Relaxed structures from a DFT study of these cases:
- RuO4 adsorbed on a full inhibitor layer of butanoic acid (bound by nPrCOOH → C4H7O2* + ½ H2; 6.1 per nm²) on bare Cu(111)
- the reaction [C4H6O2]H* + RuO4 → [C4H6O2]ORuO2(OH)* at a full inhibitor layer of butanoic acid (bound by nPrCOOH → C4H7O2* + ½ H2; 6.1 per nm²) on bare Cu(111)
- the reaction RuO4 → RuO4* (between the inhibitors) at a full inhibitor layer of butanoic acid (bound by nPrCOOH → C4H7O2* + ½ H2; 6.1 per nm²) on bare Cu(111)
- RuO4 adsorbed on a full inhibitor layer of butanoic acid (bound by nPrCOOH → C4H7O2* + ½ H2; 6.1 per nm²), less one molecule per cell, on bare Cu(111)
- the reaction RuO4 → RuO3* + O* at a full inhibitor layer of butanoic acid (bound by nPrCOOH → C4H7O2* + ½ H2; 6.1 per nm²), less one molecule per cell, on bare Cu(111)
- the reaction RuO4 → RuO4* (between the inhibitors) at a full inhibitor layer of butanoic acid (bound by nPrCOOH → C4H7O2* + ½ H2; 6.1 per nm²), less one molecule per cell, on bare Cu(111)

They can include metastable forms and reference structures, such as a clean host or a free molecule. Learned potentials proposed many of the starting structures, and made any amorphous part.

A slab (C36Cu108H63O22Ru), relaxed in r2SCAN+rVV10 with the first 54 atoms held:
230
Lattice="13.0813 0 0 -6.5407 11.3288 0 0 0 27.5" pbc="T T F"
Cu 2.907 0 6
Cu 7.267 0 6
Cu 11.628 0 6
Cu 0.727 1.259 6
Cu 5.087 1.259 6
Cu 9.448 1.259 6
Cu -1.454 2.518 6
Cu 2.907 2.518 6
Cu 7.267 2.518 6
Cu 0.727 3.776 6
Cu 5.087 3.776 6
Cu 9.448 3.776 6
Cu -1.454 5.035 6
Cu 2.907 5.035 6
Cu 7.267 5.035 6
Cu -3.634 6.294 6
Cu 0.727 6.294 6
Cu 5.087 6.294 6
Cu -1.454 7.553 6
Cu 2.907 7.553 6
Cu 7.267 7.553 6
Cu -3.634 8.811 6
Cu 0.727 8.811 6
Cu 5.087 8.811 6
Cu -5.814 10.07 6
Cu -1.453 10.07 6
Cu 2.907 10.07 6
Cu 1.454 0 8.055
Cu 5.814 0 8.055
Cu 10.174 0 8.055
Cu -0.727 1.259 8.055
Cu 3.634 1.259 8.055
Cu 7.994 1.259 8.055
Cu 1.454 2.518 8.055
Cu 5.814 2.518 8.055
Cu 10.174 2.518 8.055
Cu -0.727 3.776 8.055
Cu 3.634 3.776 8.055
Cu 7.994 3.776 8.055
Cu -2.907 5.035 8.055
Cu 1.454 5.035 8.055
Cu 5.814 5.035 8.055
Cu -0.727 6.294 8.055
Cu 3.634 6.294 8.055
Cu 7.994 6.294 8.055
Cu -2.907 7.553 8.055
Cu 1.454 7.553 8.055
Cu 5.814 7.553 8.055
Cu -5.087 8.811 8.055
Cu -0.727 8.811 8.055
Cu 3.634 8.811 8.055
Cu -2.907 10.07 8.055
Cu 1.454 10.07 8.055
Cu 5.814 10.07 8.055
Cu 6.525 1.233 10.107
Cu 10.871 1.239 10.082
Cu 2.171 1.251 10.111
Cu 0.006 2.52 10.075
Cu 4.338 2.503 10.132
Cu 8.726 2.521 10.094
Cu 6.519 3.769 10.089
Cu 10.907 3.755 10.09
Cu -0.003 5.036 10.145
Cu 4.335 4.99 10.121
Cu 8.717 5.027 10.121
Cu -2.186 6.286 10.109
Cu 2.181 6.281 10.138
Cu 6.558 6.27 10.113
Cu 0 7.53 10.096
Cu 4.357 7.514 10.076
Cu 8.705 7.546 10.135
Cu -2.207 8.795 10.081
Cu 2.188 8.79 10.103
Cu 6.525 8.788 10.113
Cu 4.336 10.037 10.098
Cu -4.392 10.063 10.127
Cu 0.008 10.077 10.112
Cu -2.188 11.29 10.081
Cu 2.164 11.312 10.149
Cu 6.529 11.302 10.084
Cu 2.17 3.764 10.168
Cu 7.262 2.492 12.045
Cu 0.716 1.209 12.074
Cu 5.088 1.21 12.098
Cu 9.429 1.268 12.145
Cu 11.634 2.455 12.056
Cu 9.476 3.752 12.132
Cu -1.468 5.016 12.137
Cu 5.099 6.224 12.058
Cu -3.642 6.331 12.144
Cu -1.448 7.525 12.098
Cu -3.674 8.838 12.132
Cu 0.775 8.817 12.071
Cu 5.064 8.757 12.106
Cu -1.413 10.011 12.082
Cu -3.646 11.308 12.109
Cu 5.023 11.265 12.056
Cu 2.84 2.504 12.216
Cu 5.085 3.716 12.183
Cu 0.689 3.79 12.169
Cu 2.924 5.028 12.206
Cu 7.279 4.977 12.151
Cu 0.73 6.324 12.194
Cu 2.93 7.541 12.15
Cu 7.216 7.508 12.169
Cu 2.87 10.078 12.196
Cu 7.191 10.06 12.177
Cu 7.241 0.01 12.277
O 4.133 0.425 13.749
O -0.542 1.584 13.71
O -1.231 8.711 13.773
O 10.551 4.275 13.854
O 4.016 8.007 13.873
O 9.22 1.547 14.054
O 0.412 3.553 14.137
O 5.354 3.585 14.135
O 7.401 4.498 14.06
O -3.424 6.304 14.112
O 0.956 6.423 14.144
O 7.087 7.659 14.104
O -3.408 9.07 14.087
O 6.96 9.899 14.132
O 2.808 2.149 14.233
O 2.864 5.234 14.152
O 3.024 9.979 14.206
O 7.268 0.456 14.269
C -0.028 2.451 14.52
C -2.262 8.853 14.532
C 3.613 1.268 14.583
C -3.006 5.225 14.583
C 3.663 8.987 14.624
C 8.287 1.029 14.743
C 6.395 4.043 14.682
C 1.888 5.783 14.726
C 7.151 8.775 14.691
H 11.437 0.731 15.899
H 5.107 1.638 15.903
H 0.753 1.212 15.977
C 4.125 1.161 15.985
C 0.042 2.04 15.954
H -0.936 4.4 15.969
H -0.058 7.986 16.021
C -2.06 8.732 16.008
H -0.165 9.714 16.025
C 10.114 5.036 16.068
C 4.086 8.942 16.065
H 4.346 0.113 16.197
C 8.518 1.126 16.236
C 6.443 4.117 16.181
C 1.751 5.613 16.217
H 7.404 6.026 16.231
H 5.665 6.113 16.183
H 4.682 8.043 16.214
C 7.493 8.751 16.16
H 4.74 9.807 16.229
H -4.605 10.639 16.178
H 11.045 2.372 16.313
H 9.707 4.047 16.296
H 1.178 4.685 16.311
H -1.109 6.094 16.288
H -2.504 7.774 16.303
H 8.378 8.12 16.26
H 9.355 0.445 16.421
H 8.933 2.12 16.424
C 11.775 1.583 16.496
H 7.339 3.602 16.538
C -1.517 5.114 16.549
C -0.615 8.818 16.459
H -2.686 9.481 16.499
H 0.461 2.849 16.553
H 5.565 3.622 16.596
H 3.65 4.709 16.618
C 6.501 5.573 16.638
H 9.498 5.789 16.558
H 1.103 6.398 16.609
H 6.79 10.697 16.613
H 6.703 8.219 16.695
H 3.04 2.82 16.789
C -5.375 10.123 16.761
H 2.268 8.141 16.889
H 2.336 9.88 16.903
C 3.017 5.488 17.044
H 3.597 6.41 16.989
H 0.411 11.191 16.99
H 6.592 1.563 17.058
C 3.306 1.804 17.088
C 2.937 8.985 17.068
C 7.389 0.837 17.201
H 2.367 1.263 17.201
C 11.819 1.244 17.979
C -1.368 4.859 18.04
C -0.522 8.82 17.978
H 12.413 0.352 18.179
C 6.461 5.668 18.152
C -5.009 10.088 18.237
H -0.327 4.663 18.305
H 0.509 8.889 18.325
H 10.815 1.069 18.371
C 4.038 1.796 18.424
H 4.931 2.425 18.407
H -1.967 4.004 18.362
H -0.96 7.914 18.404
H -4.034 9.624 18.393
H -1.069 9.666 18.405
C 2.655 5.19 18.494
H 5.544 5.228 18.549
H 6.512 6.704 18.497
O -3.738 7.177 18.463
C 3.471 8.942 18.494
C 7.861 0.901 18.648
H -0.825 2.06 18.558
H 2.099 4.252 18.571
H 7.302 5.131 18.598
H -1.693 5.718 18.623
H 4.354 0.783 18.69
H 4.059 8.036 18.666
H 4.121 9.797 18.694
H -4.975 11.09 18.669
H 8.632 0.153 18.847
H 7.348 9.505 18.814
H 8.283 1.883 18.885
H 2.02 5.98 18.906
H 3.533 5.107 19.135
H 3.396 2.161 19.228
H 2.665 8.955 19.229
H 7.038 0.72 19.341
Ru -3.784 6.928 20.155
O 9.096 5.27 20.47
O -2.319 7.468 20.822
O 7.999 7.805 20.808

A slab (C36Cu108H63O18), relaxed in r2SCAN+rVV10 with the first 54 atoms held:
225
Lattice="13.0813 0 0 -6.5407 11.3288 0 0 0 27.5" pbc="T T F"
Cu 2.907 0 6
Cu 7.267 0 6
Cu 11.628 0 6
Cu 0.727 1.259 6
Cu 5.087 1.259 6
Cu 9.448 1.259 6
Cu -1.454 2.518 6
Cu 2.907 2.518 6
Cu 7.267 2.518 6
Cu 0.727 3.776 6
Cu 5.087 3.776 6
Cu 9.448 3.776 6
Cu -1.454 5.035 6
Cu 2.907 5.035 6
Cu 7.267 5.035 6
Cu -3.634 6.294 6
Cu 0.727 6.294 6
Cu 5.087 6.294 6
Cu -1.454 7.553 6
Cu 2.907 7.553 6
Cu 7.267 7.553 6
Cu -3.634 8.811 6
Cu 0.727 8.811 6
Cu 5.087 8.811 6
Cu -5.814 10.07 6
Cu -1.453 10.07 6
Cu 2.907 10.07 6
Cu 1.454 0 8.055
Cu 5.814 0 8.055
Cu 10.174 0 8.055
Cu -0.727 1.259 8.055
Cu 3.634 1.259 8.055
Cu 7.994 1.259 8.055
Cu 1.454 2.518 8.055
Cu 5.814 2.518 8.055
Cu 10.174 2.518 8.055
Cu -0.727 3.776 8.055
Cu 3.634 3.776 8.055
Cu 7.994 3.776 8.055
Cu -2.907 5.035 8.055
Cu 1.454 5.035 8.055
Cu 5.814 5.035 8.055
Cu -0.727 6.294 8.055
Cu 3.634 6.294 8.055
Cu 7.994 6.294 8.055
Cu -2.907 7.553 8.055
Cu 1.454 7.553 8.055
Cu 5.814 7.553 8.055
Cu -5.087 8.811 8.055
Cu -0.727 8.811 8.055
Cu 3.634 8.811 8.055
Cu -2.907 10.07 8.055
Cu 1.454 10.07 8.055
Cu 5.814 10.07 8.055
Cu 6.526 1.229 10.106
Cu 10.869 1.237 10.082
Cu 2.174 1.252 10.11
Cu 0.004 2.517 10.073
Cu 4.341 2.506 10.141
Cu 8.725 2.518 10.094
Cu 6.516 3.772 10.095
Cu 10.905 3.753 10.087
Cu -0.004 5.032 10.143
Cu 4.334 4.989 10.122
Cu 8.713 5.026 10.125
Cu -2.188 6.282 10.105
Cu 2.178 6.286 10.142
Cu 6.556 6.272 10.115
Cu 0.001 7.529 10.094
Cu 4.352 7.512 10.073
Cu 8.707 7.545 10.141
Cu -2.208 8.795 10.078
Cu 2.193 8.789 10.107
Cu 6.541 8.791 10.101
Cu 4.334 10.043 10.086
Cu -4.387 10.063 10.135
Cu 0.011 10.074 10.105
Cu -2.186 11.293 10.08
Cu 6.531 11.298 10.086
Cu 2.166 3.759 10.162
Cu 2.163 11.31 10.156
Cu 11.626 2.45 12.049
Cu 7.257 2.491 12.04
Cu 0.716 1.204 12.067
Cu 5.094 1.211 12.103
Cu 9.469 3.752 12.128
Cu -1.478 5.009 12.129
Cu 5.087 6.237 12.059
Cu -3.646 6.332 12.149
Cu -1.452 7.524 12.084
Cu -3.668 8.839 12.147
Cu 0.78 8.813 12.067
Cu 5.075 8.766 12.053
Cu -1.412 10.013 12.066
Cu -3.639 11.312 12.11
Cu 5.027 11.261 12.056
Cu 9.422 1.27 12.155
Cu 2.838 2.5 12.222
Cu 5.082 3.722 12.207
Cu 0.676 3.776 12.17
Cu 2.907 5.021 12.178
Cu 7.271 4.982 12.16
Cu 0.714 6.318 12.194
Cu 2.936 7.549 12.173
Cu 7.209 7.519 12.173
Cu 2.888 10.069 12.2
Cu 7.199 10.062 12.199
Cu 7.248 0.002 12.279
O -0.581 1.559 13.712
O 4.139 0.427 13.768
O -1.189 8.729 13.763
O 10.574 4.272 13.873
O 3.778 7.864 13.993
O 9.19 1.559 14.074
O 7.367 4.583 14.092
O 2.778 5.155 14.108
O -3.4 6.304 14.127
O 7.035 7.67 14.117
O -3.366 9.053 14.12
O 0.381 3.522 14.151
O 5.341 3.624 14.185
O 0.876 6.353 14.163
O 7.031 9.915 14.189
O 3.164 10.008 14.192
O 7.295 0.368 14.295
O 2.806 2.147 14.255
C -0.046 2.411 14.519
C -2.208 8.85 14.536
C 3.619 1.269 14.597
C -2.983 5.221 14.591
C 3.659 8.947 14.649
C 6.384 4.09 14.716
C 1.823 5.71 14.709
C 7.172 8.774 14.716
C 8.292 0.983 14.76
H 0.766 1.133 15.929
H 5.092 1.72 15.918
C 0.067 1.973 15.944
H -0.009 7.87 15.948
H 11.464 0.662 15.953
C 4.147 1.173 15.998
C -1.971 8.713 16.011
H -0.029 9.6 15.997
C 10.101 5.03 16.081
H 7.459 5.986 16.149
C 4.168 8.951 16.067
H 4.437 0.139 16.191
C 6.503 4.086 16.223
H -0.959 4.333 16.178
C 1.786 5.553 16.209
H 8.422 8.015 16.205
H 4.806 8.076 16.191
C 7.554 8.679 16.176
H 4.781 9.847 16.203
C 8.538 1.053 16.256
H 11.072 2.31 16.335
H 9.662 4.052 16.298
H -2.458 7.776 16.307
H -4.438 10.505 16.29
H 9.371 0.363 16.421
H 1.22 4.631 16.379
H 3.695 4.624 16.387
H -1.109 6.051 16.36
C -0.512 8.716 16.422
C 11.812 1.528 16.521
H 8.956 2.042 16.462
H 0.518 2.767 16.54
H 7.378 3.48 16.478
H 9.471 5.796 16.535
H -2.535 9.5 16.519
H 5.788 6.065 16.623
H 1.192 6.358 16.648
H 5.623 3.62 16.666
C -1.567 5.103 16.65
H 3.723 6.342 16.656
H 6.761 8.15 16.709
C 6.709 5.494 16.767
C -5.23 9.998 16.85
H -6.111 10.636 16.767
H 2.991 2.757 16.859
C 3.147 5.439 16.866
H 2.424 8.052 16.943
H 2.41 9.794 16.987
H 0.432 11.105 16.985
H 6.607 1.473 17.083
C 3.301 1.744 17.121
C 3.058 8.925 17.113
C 7.407 0.747 17.216
H 2.384 1.16 17.221
C -0.38 8.676 17.937
C 11.89 1.23 18.012
H 12.551 0.388 18.226
C -1.568 4.953 18.163
C 7.111 5.494 18.233
H -0.85 7.777 18.347
H 0.661 8.682 18.262
C -4.846 9.82 18.312
H 10.904 0.992 18.418
H 4.91 2.391 18.443
H 8.056 4.962 18.38
C 3.023 5.229 18.367
H -3.969 9.174 18.417
H -0.873 9.538 18.398
C 4.042 1.727 18.453
H -2.033 4.011 18.463
C 3.643 8.885 18.518
H -0.805 2.091 18.563
H 2.455 4.321 18.59
H -0.553 4.974 18.568
H -2.135 5.76 18.637
H 7.241 6.511 18.612
H 4.275 8.003 18.649
H 4.404 0.72 18.684
C 7.877 0.786 18.664
H 4.26 9.767 18.708
H 3.999 5.137 18.849
H 2.497 6.066 18.837
H -4.616 10.774 18.793
H 8.652 0.038 18.851
H 8.296 1.765 18.916
H 6.361 5.001 18.856
H 7.42 9.355 18.874
H 3.394 2.043 19.272
H 2.863 8.851 19.282
H 7.053 0.59 19.354

A slab (C36Cu108H63O22Ru), relaxed in r2SCAN+rVV10 with the first 54 atoms held:
230
Lattice="13.0813 0 0 -6.5407 11.3288 0 0 0 27.5" pbc="T T F"
Cu 2.907 0 6
Cu 7.267 0 6
Cu 11.628 0 6
Cu 0.727 1.259 6
Cu 5.087 1.259 6
Cu 9.448 1.259 6
Cu -1.454 2.518 6
Cu 2.907 2.518 6
Cu 7.267 2.518 6
Cu 0.727 3.776 6
Cu 5.087 3.776 6
Cu 9.448 3.776 6
Cu -1.454 5.035 6
Cu 2.907 5.035 6
Cu 7.267 5.035 6
Cu -3.634 6.294 6
Cu 0.727 6.294 6
Cu 5.087 6.294 6
Cu -1.454 7.553 6
Cu 2.907 7.553 6
Cu 7.267 7.553 6
Cu -3.634 8.811 6
Cu 0.727 8.811 6
Cu 5.087 8.811 6
Cu -5.814 10.07 6
Cu -1.453 10.07 6
Cu 2.907 10.07 6
Cu 1.454 0 8.055
Cu 5.814 0 8.055
Cu 10.174 0 8.055
Cu -0.727 1.259 8.055
Cu 3.634 1.259 8.055
Cu 7.994 1.259 8.055
Cu 1.454 2.518 8.055
Cu 5.814 2.518 8.055
Cu 10.174 2.518 8.055
Cu -0.727 3.776 8.055
Cu 3.634 3.776 8.055
Cu 7.994 3.776 8.055
Cu -2.907 5.035 8.055
Cu 1.454 5.035 8.055
Cu 5.814 5.035 8.055
Cu -0.727 6.294 8.055
Cu 3.634 6.294 8.055
Cu 7.994 6.294 8.055
Cu -2.907 7.553 8.055
Cu 1.454 7.553 8.055
Cu 5.814 7.553 8.055
Cu -5.087 8.811 8.055
Cu -0.727 8.811 8.055
Cu 3.634 8.811 8.055
Cu -2.907 10.07 8.055
Cu 1.454 10.07 8.055
Cu 5.814 10.07 8.055
Cu 4.352 7.558 10.034
Cu 6.522 1.23 10.122
Cu 2.168 1.251 10.116
Cu -0.019 2.501 10.124
Cu 4.353 2.489 10.108
Cu 8.705 2.502 10.12
Cu 2.168 3.747 10.12
Cu 10.89 3.735 10.111
Cu 6.535 3.781 10.122
Cu -0.005 5.021 10.101
Cu 4.328 4.991 10.057
Cu 8.702 5.007 10.13
Cu -2.185 6.285 10.067
Cu 2.184 6.286 10.102
Cu 6.576 6.265 10.056
Cu 0.016 7.542 10.127
Cu 8.72 7.535 10.082
Cu -2.187 8.79 10.087
Cu 2.157 8.827 10.136
Cu 6.542 8.826 10.101
Cu -4.376 10.065 10.133
Cu 0.011 10.06 10.145
Cu 4.334 10.084 10.107
Cu -2.178 11.283 10.096
Cu 2.163 11.322 10.146
Cu 10.888 1.25 10.168
Cu 6.531 11.303 10.167
Cu 5.112 6.25 11.908
Cu 5.046 1.198 12.119
Cu 0.735 1.262 12.132
Cu 7.218 2.503 12.106
Cu 5.078 3.733 12.121
Cu 9.398 3.72 12.146
Cu 0.703 3.765 12.137
Cu -1.419 5.032 12.063
Cu 2.882 5.029 12.149
Cu -3.631 6.303 12.089
Cu -1.434 7.491 12.107
Cu 2.881 7.567 12.085
Cu 7.26 7.554 12.072
Cu -3.626 8.76 12.098
Cu 5.113 8.827 12.062
Cu -1.452 9.979 12.112
Cu -3.657 11.283 12.109
Cu 9.412 1.276 12.179
Cu -1.447 2.527 12.229
Cu 2.884 2.552 12.194
Cu 0.733 6.294 12.154
Cu 0.734 8.757 12.25
Cu 2.859 10.091 12.198
Cu 0.678 11.302 12.215
Cu 5.064 11.312 12.174
Cu -5.788 10.045 12.287
Cu 7.307 5.04 12.35
O -2.858 5.032 13.523
O 4.427 5.03 13.458
O 4.192 7.861 13.475
O 6.501 6.649 13.574
O 3.892 0.607 13.711
O 6.153 2.693 13.84
O 1.455 5.176 13.762
O -3.927 8.082 13.922
O 0.71 1.357 14.049
O -1.529 9.505 13.973
O 9.03 1.536 14.068
O 5.061 10.944 14.078
O 7.239 0.18 14.188
O -1.157 2.588 14.217
O 0.461 8.506 14.209
O 3.014 10.053 14.168
O 3.123 2.607 14.299
O 7.526 4.368 14.334
O -5.471 9.671 14.254
Ru 4.876 6.508 14.536
C 3.457 1.449 14.595
O -1.414 6.285 14.636
C 8.141 0.882 14.703
C -0.238 1.875 14.707
C 6.639 3.556 14.657
C -2.359 5.51 14.654
C -4.763 8.709 14.65
C -0.63 8.938 14.664
C 4.125 10.332 14.677
C 1.887 5.449 14.957
O 2.82 6.223 15.213
H 10.029 3.938 15.846
H 8.981 5.31 15.774
H 2.355 0.297 15.87
H 1.301 3.685 15.861
H 5.02 3.99 15.891
C 10.031 5.033 15.893
H 4.069 0.061 16.048
C 3.307 0.838 15.96
C 6.026 3.568 16.03
H 0.14 4.974 16.028
H 5.333 9.286 16.026
C 1.207 4.749 16.093
H 7.208 7.638 16.058
C 8.153 8.196 16.056
H -1.995 8.37 16.129
C -0.993 8.807 16.122
C 4.426 9.897 16.091
H -0.182 0.462 16.215
C 8.239 1.023 16.202
C -0.211 1.554 16.183
O 5.245 6.694 16.178
H -4.137 7.472 16.248
H 3.02 8.29 16.197
H 5.853 2.529 16.305
H 8.316 2.094 16.412
H 9.216 0.616 16.48
H 10.793 1.898 16.511
H -1.12 9.825 16.498
H 0.755 1.874 16.577
H 6.174 0.678 16.695
H -0.097 6.973 16.681
H 4.715 10.784 16.659
H 7.052 5.301 16.754
H 0.984 8.33 16.782
C 3.311 9.154 16.794
H 2.434 9.802 16.832
H -5.712 10.004 16.906
H 0.667 10.621 16.887
C 7.164 0.369 17.043
C 11.736 2.107 17.019
H 2.624 2.598 16.985
C -0.038 8.016 16.988
H -1.261 3.195 17.06
C 6.782 4.309 17.116
C 3.281 1.748 17.176
H -1.404 5.287 17.244
C -2.458 5.561 17.186
H -2.466 6.653 17.165
C -4.96 9.249 17.152
H -3.997 9.764 17.186
H 4.267 2.178 17.345
H 7.719 3.788 17.324
H 2.869 4.79 17.438
C 1.815 5.085 17.448
H 1.824 6.169 17.578
H 5.067 5.035 18.208
H 4.512 7.998 18.171
C 3.694 8.721 18.201
H 1.836 0.61 18.342
H 11.666 0.45 18.432
C 2.849 1.01 18.436
C 11.727 1.542 18.434
C 5.965 4.442 18.394
C 9.902 5.072 18.432
C 7.345 0.689 18.52
H 1.084 3.334 18.508
H 9.855 3.981 18.462
H 8.878 5.448 18.471
H 6.869 8.097 18.492
C -0.35 8.16 18.471
C 7.824 8.628 18.509
H 3.514 0.165 18.642
C 1.1 4.42 18.615
H 7.357 1.768 18.693
H 0.063 4.755 18.697
H -1.388 7.896 18.692
H 2.851 8.247 18.709
H 5.656 3.467 18.782
H -4.482 7.908 18.787
H -0.197 9.189 18.807
H 4.012 9.571 18.813
H 8.293 0.286 18.889
H -0.444 1.811 18.976
H 10.879 1.917 19.01
H 6.544 0.264 19.128
H 0.29 7.516 19.08
H 6.538 4.942 19.178
H 2.873 1.67 19.305
H -2.666 5.408 19.336
H -5.304 9.385 19.295
H 1.596 4.651 19.56

A slab (C36Cu108H63O22Ru, net moment 0.9 μB), relaxed in r2SCAN+rVV10 with the first 54 atoms held:
230
Lattice="13.0813 0 0 -6.5407 11.3288 0 0 0 27.5" pbc="T T F"
Cu 2.907 0 6
Cu 7.267 0 6
Cu 11.628 0 6
Cu 0.727 1.259 6
Cu 5.087 1.259 6
Cu 9.448 1.259 6
Cu -1.454 2.518 6
Cu 2.907 2.518 6
Cu 7.267 2.518 6
Cu 0.727 3.776 6
Cu 5.087 3.776 6
Cu 9.448 3.776 6
Cu -1.454 5.035 6
Cu 2.907 5.035 6
Cu 7.267 5.035 6
Cu -3.634 6.294 6
Cu 0.727 6.294 6
Cu 5.087 6.294 6
Cu -1.454 7.553 6
Cu 2.907 7.553 6
Cu 7.267 7.553 6
Cu -3.634 8.811 6
Cu 0.727 8.811 6
Cu 5.087 8.811 6
Cu -5.814 10.07 6
Cu -1.453 10.07 6
Cu 2.907 10.07 6
Cu 1.454 0 8.055
Cu 5.814 0 8.055
Cu 10.174 0 8.055
Cu -0.727 1.259 8.055
Cu 3.634 1.259 8.055
Cu 7.994 1.259 8.055
Cu 1.454 2.518 8.055
Cu 5.814 2.518 8.055
Cu 10.174 2.518 8.055
Cu -0.727 3.776 8.055
Cu 3.634 3.776 8.055
Cu 7.994 3.776 8.055
Cu -2.907 5.035 8.055
Cu 1.454 5.035 8.055
Cu 5.814 5.035 8.055
Cu -0.727 6.294 8.055
Cu 3.634 6.294 8.055
Cu 7.994 6.294 8.055
Cu -2.907 7.553 8.055
Cu 1.454 7.553 8.055
Cu 5.814 7.553 8.055
Cu -5.087 8.811 8.055
Cu -0.727 8.811 8.055
Cu 3.634 8.811 8.055
Cu -2.907 10.07 8.055
Cu 1.454 10.07 8.055
Cu 5.814 10.07 8.055
Cu 6.578 6.267 10.05
Cu 4.355 7.555 10.036
Cu 6.522 1.233 10.123
Cu 2.168 1.253 10.118
Cu -0.02 2.503 10.126
Cu 4.352 2.489 10.109
Cu 8.704 2.504 10.12
Cu 2.167 3.747 10.121
Cu 10.89 3.736 10.112
Cu 6.534 3.783 10.125
Cu -0.006 5.021 10.101
Cu 4.328 4.991 10.056
Cu 8.7 5.01 10.133
Cu -2.184 6.286 10.069
Cu 2.182 6.287 10.1
Cu 0.016 7.543 10.127
Cu 8.721 7.536 10.079
Cu -2.186 8.791 10.086
Cu 2.158 8.827 10.138
Cu 6.54 8.83 10.098
Cu -4.377 10.067 10.132
Cu 0.012 10.061 10.143
Cu 4.334 10.083 10.11
Cu -2.178 11.283 10.095
Cu 2.163 11.322 10.146
Cu 10.886 1.252 10.169
Cu 6.53 11.306 10.167
Cu 5.123 6.233 11.907
Cu 5.046 1.197 12.121
Cu 0.734 1.265 12.133
Cu 7.22 2.505 12.112
Cu 5.08 3.727 12.128
Cu 9.397 3.723 12.145
Cu 0.706 3.768 12.142
Cu -1.419 5.034 12.065
Cu 2.889 5.03 12.138
Cu -3.631 6.305 12.092
Cu -1.433 7.492 12.108
Cu 2.892 7.562 12.08
Cu 7.266 7.563 12.062
Cu -3.625 8.762 12.093
Cu 5.117 8.827 12.068
Cu -1.45 9.978 12.111
Cu -3.654 11.285 12.108
Cu 9.413 1.279 12.181
Cu -1.447 2.53 12.231
Cu 2.883 2.55 12.198
Cu 0.737 6.296 12.151
Cu 2.858 10.096 12.202
Cu 0.677 11.303 12.212
Cu 5.064 11.314 12.174
Cu 0.739 8.757 12.25
Cu -5.787 10.05 12.285
Cu 7.309 5.041 12.367
O -2.858 5.028 13.524
O 4.382 4.977 13.481
O 6.434 6.629 13.498
O 4.149 7.922 13.495
O 3.903 0.589 13.714
O 6.156 2.702 13.844
O 1.43 5.184 13.768
O -3.945 8.061 13.907
O 0.704 1.352 14.05
O -1.535 9.473 13.964
O 9.007 1.556 14.064
O 5.061 10.947 14.077
O 7.225 0.188 14.182
O -1.161 2.584 14.22
O 0.468 8.505 14.211
O -5.475 9.662 14.248
O 2.998 10.097 14.176
O 3.114 2.582 14.299
O 7.513 4.388 14.345
Ru 4.784 6.506 14.501
C 3.455 1.427 14.596
O -1.419 6.282 14.641
C -4.775 8.692 14.641
C 8.123 0.894 14.697
C -0.243 1.87 14.709
C 6.633 3.568 14.664
C -2.362 5.505 14.657
C -0.63 8.923 14.662
C 4.117 10.35 14.679
C 1.861 5.447 14.96
O 2.792 6.227 15.226
H 10.033 3.928 15.846
H 8.979 5.295 15.777
H 2.343 0.282 15.867
H 1.307 3.672 15.854
H 5.011 3.993 15.895
C 10.03 5.022 15.895
H 4.055 0.031 16.049
C 3.299 0.815 15.959
C 6.017 3.573 16.035
H 0.124 4.94 16.037
H 7.196 7.609 16.035
C 8.139 8.173 16.042
H 5.32 9.283 16.014
C 1.196 4.732 16.096
O 5.259 6.681 16.127
H -1.997 8.361 16.128
C -0.994 8.796 16.119
C 4.418 9.901 16.088
H -0.18 0.455 16.215
C 8.222 1.03 16.197
C -0.215 1.547 16.184
H -4.147 7.455 16.235
H 2.997 8.308 16.176
H 5.847 2.532 16.308
H 8.298 2.101 16.411
H 9.2 0.622 16.473
H 10.788 1.88 16.513
H -1.12 9.816 16.493
H 0.75 1.871 16.579
H 6.158 0.674 16.681
H -0.098 6.965 16.683
H 4.714 10.78 16.665
H 7.041 5.306 16.756
H 0.982 8.323 16.784
C 3.301 9.157 16.788
H 2.431 9.812 16.848
H -5.741 9.973 16.899
H 0.657 10.623 16.877
C 7.147 0.371 17.033
C 11.73 2.094 17.022
H 2.628 2.578 16.986
C -0.04 8.008 16.988
H -1.273 3.181 17.064
C 6.768 4.316 17.122
C -4.985 9.222 17.143
C 3.278 1.724 17.176
H -1.406 5.282 17.248
C -2.462 5.552 17.189
H -2.475 6.643 17.17
H -4.026 9.744 17.181
H 4.268 2.146 17.346
H 7.703 3.792 17.339
H 2.86 4.777 17.437
C 1.806 5.067 17.45
H 1.809 6.15 17.584
H 4.505 7.961 18.127
H 5.053 5.059 18.2
C 3.696 8.691 18.182
H 1.826 0.592 18.339
H 11.673 0.435 18.434
C 2.841 0.986 18.435
C 11.724 1.527 18.437
C 5.944 4.459 18.394
C 9.9 5.058 18.435
C 7.32 0.691 18.511
H 1.085 3.309 18.508
H 9.854 3.966 18.462
H 8.875 5.432 18.475
H 6.852 8.051 18.474
C -0.354 8.153 18.471
C 7.801 8.592 18.496
H 3.501 0.138 18.641
C 1.096 4.396 18.617
H 7.323 1.77 18.685
H 0.057 4.726 18.702
H -1.393 7.888 18.691
H 2.853 8.216 18.69
H 5.624 3.488 18.783
H -4.498 7.879 18.773
H -0.204 9.183 18.805
H 4.029 9.526 18.806
H 8.268 0.294 18.885
H -0.452 1.805 18.98
H 10.871 1.895 19.011
H 6.518 0.26 19.115
H 0.286 7.512 19.081
H 6.516 4.957 19.181
H 2.868 1.646 19.305
H -2.668 5.393 19.339
H -5.337 9.345 19.285
H 1.594 4.626 19.561
